Relaxed surfaces of SbTa3Zn4Sr8F4O20 (P1)

Miller indices refer to the conventional cell with roughly a = 11.3 Å, b = 5.6 Å, c = 8.0 Å, alpha = 90.0°, beta = 90.0°, gamma = 90.0°. A slab's termination, or an adsorbate's site, needn't be the most stable one. Unless it was free, the lattice is the bulk crystal's, which may come from another functional.

A (100) slab (4 F, 20 O, 1 Sb, 8 Sr, 3 Ta and 4 Zn atoms), relaxed in r2SCAN+rVV10 with the first 16 atoms held:
40
Lattice="5.6687 0 0 0.012 7.8743 0 0 0 26.3713" pbc="T T F"
O 0.048 5.875 11.525
Zn 0.014 0.026 11.593
Sr 2.985 1.913 11.796
Ta 0.009 3.919 11.756
Sr 2.688 5.935 11.776
O 5.592 1.984 12.122
O 4.046 4.141 12.985
F 4.043 7.649 12.981
O 1.215 4.146 13.391
F 1.22 7.649 13.378
O 2.76 1.987 14.268
Sr 0.156 1.908 14.617
Ta 2.845 3.923 14.634
Sr 5.529 5.96 14.622
Zn 2.841 0.027 14.804
O 2.879 5.877 14.834
F 0.981 4.009 7.936
O 1.108 7.816 7.974
O 3.012 1.914 8.567
Sr 5.604 1.996 8.778
O 3.013 5.957 8.94
Ta 2.66 0.04 8.991
Sr 5.56 5.906 8.987
Zn 2.745 3.895 9.064
O 4.459 0.141 9.973
O 4.493 3.763 10.219
O 1.767 0.156 10.623
O 1.609 3.736 10.685
O 4.448 3.749 15.706
O 4.583 0.163 15.761
O 1.683 3.759 16.196
O 1.616 0.153 16.459
Zn 5.611 3.884 17.298
Sb 5.554 0.037 17.429
O 0.207 5.942 17.37
Sr 2.801 5.903 17.396
Sr 2.862 1.995 17.635
O 0.202 1.933 17.851
F 3.88 4.019 18.458
O 3.989 7.794 18.487

A (100) slab (4 F, 20 O, 1 Sb, 8 Sr, 3 Ta and 4 Zn atoms), relaxed in r2SCAN+rVV10 with the first 16 atoms held:
40
Lattice="5.6687 0 0 0.012 7.8743 0 0 0 26.3851" pbc="T T F"
O 0.055 5.939 11.513
Zn 0.019 3.895 11.601
Sb 5.663 0.008 11.795
Sr 2.989 2.014 11.779
Sr 2.683 5.874 11.758
O 5.576 1.935 12.176
F 4.044 4.158 12.988
O 4.063 7.628 12.993
F 1.191 4.142 13.4
O 1.204 7.63 13.405
O 2.751 1.932 14.26
Sr 0.154 2.017 14.635
Sr 5.513 5.842 14.624
Ta 2.837 0.007 14.65
Zn 2.849 3.894 14.801
O 2.872 5.925 14.86
F 0.98 7.802 7.933
O 1.086 3.992 7.992
O 3.008 2.022 8.579
Sr 5.596 1.93 8.811
O 3.002 5.849 8.939
Ta 2.652 3.894 8.997
Sr 5.543 5.917 8.994
Zn 2.712 0.036 9.073
O 4.446 3.797 10.01
O 4.458 0.196 10.238
O 1.758 3.78 10.633
O 1.606 0.22 10.707
O 4.423 0.187 15.728
O 4.586 3.771 15.798
O 1.648 0.166 16.178
O 1.615 3.779 16.422
Zn 5.567 0.023 17.345
Ta 5.492 3.885 17.423
Sr 2.719 5.888 17.403
O 0.175 5.841 17.472
Sr 2.768 1.928 17.624
O 0.173 2.007 17.836
O 3.93 3.983 18.44
F 3.809 7.783 18.464

A (001) slab (8 F, 40 O, 2 Sb, 16 Sr, 6 Ta and 8 Zn atoms), relaxed in r2SCAN+rVV10 with the first 32 atoms held:
80
Lattice="5.6687 0 0 0.007 11.3779 0 0 0 31.2609" pbc="T T F"
F 1.227 4.084 13.441
F 4.05 4.48 13.44
O 1.218 9.756 13.425
O 4.077 10.169 13.422
Zn 2.86 2.659 13.693
Zn 0.033 5.869 13.691
Ta 2.863 8.512 13.677
Sb 0.02 11.367 13.676
O 1.596 1.118 13.912
O 4.524 1.561 13.894
O 1.699 6.99 13.877
O 4.427 7.419 13.885
Sr 0.175 2.846 15.574
O 5.611 5.341 15.649
Sr 3.004 5.667 15.578
O 2.777 8.902 15.601
O 5.602 10.987 15.603
Sr 3.008 0.006 15.682
O 2.779 3.195 15.653
Sr 0.18 8.528 15.687
O 1.696 1.295 17.402
O 4.434 1.723 17.387
O 1.597 6.82 17.368
O 4.532 7.248 17.389
Zn 0.038 0.185 17.563
Ta 2.864 2.829 17.589
Ta 0.028 5.708 17.584
Zn 2.875 8.363 17.563
O 1.234 4.073 17.812
O 4.065 4.479 17.806
F 1.217 9.764 17.811
F 4.071 10.176 17.826
O 0.038 5.307 7.747
O 2.872 3.226 7.752
Sr 5.573 2.943 7.948
Sr 2.74 5.592 7.939
O 1.389 1.418 9.413
O 4.229 7.123 9.397
O 4.275 1.534 9.535
O 1.442 7.004 9.523
Ta 2.754 2.727 9.622
Ta 5.59 5.81 9.615
Zn 5.623 0.136 9.839
Zn 2.795 8.398 9.831
O 1.324 4.201 9.862
O 4.158 4.344 9.863
F 1.38 9.919 9.929
F 4.22 10.006 9.936
Sr 2.737 0.035 11.615
O 2.826 2.627 11.62
O 5.665 5.938 11.619
Sr 5.584 8.522 11.579
Sr 5.504 2.916 11.72
Sr 2.666 5.605 11.695
O 2.89 8.288 11.746
O 0.069 0.294 11.759
O 2.893 2.644 19.521
O 0.061 5.952 19.521
Sr 5.521 8.596 19.539
Sr 2.707 11.348 19.579
O 0.01 0.28 19.658
Sr 5.585 2.839 19.716
Sr 2.744 5.674 19.656
O 2.872 8.282 19.651
F 4.216 4.377 21.348
O 1.255 9.829 21.344
Zn 2.833 2.693 21.442
F 1.386 4.197 21.354
Zn 5.67 5.843 21.439
O 4.121 10.085 21.372
Sb 5.653 0.063 21.625
Ta 2.827 8.412 21.647
O 1.575 1.207 21.746
O 4.328 1.491 21.834
O 1.506 7.056 21.84
O 4.384 7.305 21.809
Sr 0.106 8.629 23.369
Sr 2.939 11.334 23.351
O 2.743 8.955 23.502
O 5.624 10.998 23.531

A (101) slab (8 F, 40 O, 2 Sb, 16 Sr, 6 Ta and 8 Zn atoms), relaxed in r2SCAN+rVV10 with the first 29 atoms held:
80
Lattice="5.6687 0 0 0.019 13.8402 0 0 0 28.1254" pbc="T T F"
O 4.434 8.016 11.927
O 1.696 7.672 12.182
O 4.42 1.351 12.28
O 1.692 0.994 12.517
O 2.77 3.547 12.846
Zn 0.038 6.851 12.946
Zn 0.045 13.806 13.002
Sr 0.173 3.288 13.13
Sr 5.548 10.211 13.131
O 2.898 9.99 13.183
F 4.062 12.522 13.586
F 1.239 12.196 13.811
F 4.063 5.861 13.952
F 1.21 5.513 14.173
O 0.074 8.087 14.576
Sr 2.997 0.874 14.669
Sr 2.702 7.849 14.662
Zn 2.868 4.22 14.767
Zn 2.872 11.167 14.83
O 5.604 0.646 14.912
O 4.525 3.204 15.258
O 1.59 2.84 15.484
O 4.536 10.379 15.62
O 1.608 10.025 15.886
O 2.791 12.724 16.137
Ta 0.021 2.049 16.295
Sr 5.532 5.475 16.268
Sb 0.025 8.962 16.335
Sr 0.187 12.392 16.271
F 2.603 0.956 7.071
Sr 2.821 3.042 8.254
O 5.547 3.055 8.312
Sr 3.033 10.276 8.347
O 5.571 9.899 8.503
Zn 2.91 13.532 8.451
O 4.502 12.497 8.706
O 4.733 5.87 8.828
Zn 3.001 6.505 8.84
O 1.651 12.187 8.998
O 1.735 5.178 9.083
O 2.738 8.212 9.546
Sb 0.022 4.37 9.725
Ta 0.036 11.389 9.717
O 2.934 0.987 9.899
Sr 5.596 0.966 9.891
Sr 0.174 7.868 9.895
O 3.981 3.516 10.442
O 1.18 2.988 10.663
O 4.036 10.501 10.667
O 1.272 10.166 10.887
O 0.066 12.659 11.255
O 0.06 5.402 11.419
Ta 2.859 2.167 11.54
Ta 2.857 9.072 11.534
Sr 2.676 12.503 11.611
Sr 2.967 5.573 11.702
O 2.915 5.37 16.449
O 4.064 7.881 16.721
O 1.222 7.501 16.932
O 4.055 1.156 17.098
O 1.181 0.837 17.416
O 0.022 3.367 17.715
Sr 3.028 10.197 17.931
Ta 2.87 6.659 18.031
O 5.596 9.742 18.112
Ta 2.87 13.568 18.05
Sr 2.722 3.199 18.255
O 4.439 12.476 18.474
O 1.652 12.191 18.646
O 4.51 5.979 18.742
O 1.618 5.607 18.976
O 2.694 8.17 19.178
Zn 0.093 11.33 19.305
Zn 0.027 4.5 19.362
O 2.971 0.84 19.515
Sr 5.48 1.24 19.6
Sr 0.249 7.897 19.663
F 4.283 3.338 20.093
F 1.213 3.07 20.173
F 5.674 10.114 20.75

A (10-1) slab (8 F, 40 O, 2 Sb, 16 Sr, 6 Ta and 8 Zn atoms), relaxed in r2SCAN+rVV10 with the first 29 atoms held:
80
Lattice="5.6687 0 0 -0.005 13.8338 0 0 0 28.1272" pbc="T T F"
Ta 0.016 2.457 11.806
Sb 0.008 9.334 11.813
Sr 0.168 5.856 11.851
Sr 5.531 12.773 11.854
O 2.765 6.213 11.993
O 1.585 3.495 12.261
O 4.52 3.835 12.522
O 1.591 10.129 12.65
O 4.519 10.503 12.888
O 5.59 7.925 13.182
Zn 2.863 4.652 13.299
Zn 2.855 11.52 13.347
Sr 2.695 1.294 13.452
O 0.055 1.535 13.546
Sr 3.003 8.207 13.472
F 1.222 12.835 13.951
F 4.045 13.162 14.176
F 1.205 5.663 14.301
F 4.059 5.993 14.548
O 2.886 3.448 14.937
Sr 5.527 3.69 15.002
Sr 0.17 10.603 15
Zn 0.033 7.283 15.121
Zn 0.033 0.327 15.172
O 2.774 10.845 15.264
O 1.691 8.288 15.62
O 4.429 8.648 15.852
O 1.699 1.142 15.964
O 4.427 1.49 16.215
F 0.002 3.583 7.362
F 1.195 10.395 7.928
F 4.258 10.661 8.027
Sr 0.232 1.377 8.499
Sr 5.454 8.576 8.513
O 2.952 8.138 8.611
Zn 0.012 11.813 8.747
Zn 0.066 4.804 8.803
O 2.697 1.639 8.935
O 1.597 12.909 9.163
O 4.501 13.276 9.401
O 1.625 5.654 9.494
O 4.403 5.936 9.653
Sr 2.695 10.514 9.872
O 5.586 3.256 10.04
Ta 2.862 0.133 10.1
Ta 2.845 7.028 10.077
Sr 3.004 3.652 10.199
O 0.024 10.671 10.409
O 1.152 8.147 10.684
O 4.052 8.493 11.008
O 1.207 1.008 11.152
O 4.034 1.378 11.376
O 2.903 12.695 11.692
Sr 2.983 12.872 16.411
Sr 2.671 5.989 16.534
Ta 2.851 2.533 16.592
Ta 2.87 9.479 16.588
O 0.03 12.708 16.669
O 0.045 6.134 16.897
O 1.241 3.642 17.206
O 4.034 3.987 17.458
O 1.207 10.318 17.483
O 3.977 10.845 17.656
Sr 0.17 1.331 18.242
O 2.96 8.319 18.233
Sr 5.632 8.253 18.272
Sb 0.025 4.833 18.375
Ta 0.027 11.687 18.409
O 2.731 1.707 18.585
O 1.684 5.643 19.068
O 1.694 12.529 19.078
Zn 2.992 0.006 19.295
O 4.693 13.15 19.286
O 4.521 5.979 19.468
O 5.602 3.368 19.648
Zn 2.912 6.997 19.659
Sr 3.043 3.778 19.811
Sr 2.869 10.359 19.846
O 5.468 10.354 19.757
F 2.565 8.284 21.018
